Relaxed surfaces of InGaAs2 (P-4m2)

Miller indices refer to the conventional cell with roughly a = 4.1 Å, c = 5.9 Å. A slab's termination, or an adsorbate's site, needn't be the most stable one. Unless it was free, the lattice is the bulk crystal's, which may come from another functional.

A (100) slab (8 As, 4 Ga and 4 In atoms), relaxed in r2SCAN+rVV10 with the first 8 atoms held:
16
Lattice="4.1358 0 0 0 5.8971 0 0 0 28.8153" pbc="T T F"
In 0 0 11.306
As 2.068 1.593 11.306
Ga 2.068 2.949 13.374
As 0 4.304 13.374
In 0 0 15.442
As 2.068 1.593 15.442
Ga 2.068 2.949 17.509
As 0 4.304 17.509
As 2.068 1.801 6.985
In 0 0.396 7.605
Ga 2.068 2.904 9.187
As 0 4.278 9.224
As 2.068 1.539 19.531
In 0 5.83 19.681
Ga 2.068 3.331 21.175
As 0 4.423 21.939

A (112) slab (14 As, 7 Ga and 7 In atoms), relaxed in r2SCAN+rVV10:
28
Lattice="5.8489 0 0 0 8.3057 0 0 0 26.9654" pbc="T T F"
As 4.419 1.994 6.923
As 4.167 6.394 7.096
In 5.514 4.238 7.658
Ga 5.518 0 7.758
In 3.036 2.129 9.185
Ga 3.024 6.265 9.284
As 1.566 8.263 9.272
As 1.555 4.285 9.43
As 4.471 6.209 11.312
In 0.067 0.087 11.428
As 4.424 2.232 11.449
Ga 0.076 4.203 11.429
As 1.549 4.151 13.402
Ga 3.01 2.162 13.483
In 3.015 6.315 13.483
As 1.549 0.172 13.563
Ga 0.076 0.121 15.536
As 4.424 2.091 15.516
In 0.067 4.237 15.537
As 4.471 6.42 15.653
As 1.555 0.039 17.535
As 1.566 4.366 17.694
Ga 3.024 6.365 17.681
In 3.036 2.194 17.781
Ga 5.518 4.323 19.207
In 5.514 0.085 19.307
As 4.167 6.235 19.869
As 4.419 2.329 20.042

A (110) slab (20 As, 10 Ga and 10 In atoms), relaxed in r2SCAN+rVV10:
40
Lattice="5.8489 0 0 0 11.7942 0 0 0 28.9622" pbc="T T F"
As 0.803 0.957 7.217
As 5.046 10.837 7.217
In 2.924 5.897 7.878
In 2.924 0 8.529
Ga 0.283 2.403 9.084
Ga 5.566 9.391 9.084
As 1.584 4.31 9.911
As 4.264 7.484 9.911
As 4.193 1.584 10.233
As 1.656 10.21 10.233
In 0 5.897 11.351
In 0 0 11.584
Ga 2.852 3.06 11.642
Ga 2.997 8.734 11.642
As 4.414 4.372 12.99
As 1.435 7.422 12.99
As 1.431 1.622 13.052
As 4.418 10.172 13.052
In 2.924 0 14.471
Ga 5.787 2.949 14.481
In 2.924 5.897 14.491
Ga 0.061 8.846 14.481
As 1.431 4.275 15.911
As 4.418 7.52 15.911
As 4.414 1.525 15.973
As 1.435 10.269 15.973
Ga 2.852 2.837 17.321
Ga 2.997 8.957 17.321
In 0 5.897 17.379
In 0 0 17.611
As 4.193 4.313 18.729
As 1.656 7.481 18.729
As 1.584 1.587 19.051
As 4.264 10.207 19.051
Ga 0.283 3.494 19.879
Ga 5.566 8.3 19.879
In 2.924 5.897 20.433
In 2.924 0 21.084
As 0.803 4.94 21.745
As 5.046 6.854 21.745

A (001) slab (12 As, 6 Ga and 6 In atoms), relaxed in r2SCAN+rVV10:
24
Lattice="5.8489 0 0 0 5.8489 0 0 0 32.0313" pbc="T T F"
Ga 2.924 0 8.358
As 4.544 1.62 8.401
As 1.305 4.229 8.401
In 0 0 10.101
In 2.924 2.924 10.101
As 1.459 1.466 11.709
As 4.39 4.383 11.709
Ga 2.924 0 13.059
Ga 0 2.924 13.069
As 4.385 1.46 14.422
As 1.464 4.388 14.422
In 0 0 16.016
In 2.924 2.924 16.016
As 1.46 1.464 17.609
As 4.388 4.385 17.609
Ga 2.924 0 18.962
Ga 0 2.924 18.972
As 4.383 1.459 20.323
As 1.466 4.39 20.323
In 0 0 21.93
In 2.924 2.924 21.93
As 1.62 1.305 23.63
As 4.229 4.544 23.63
Ga 0 2.924 23.674
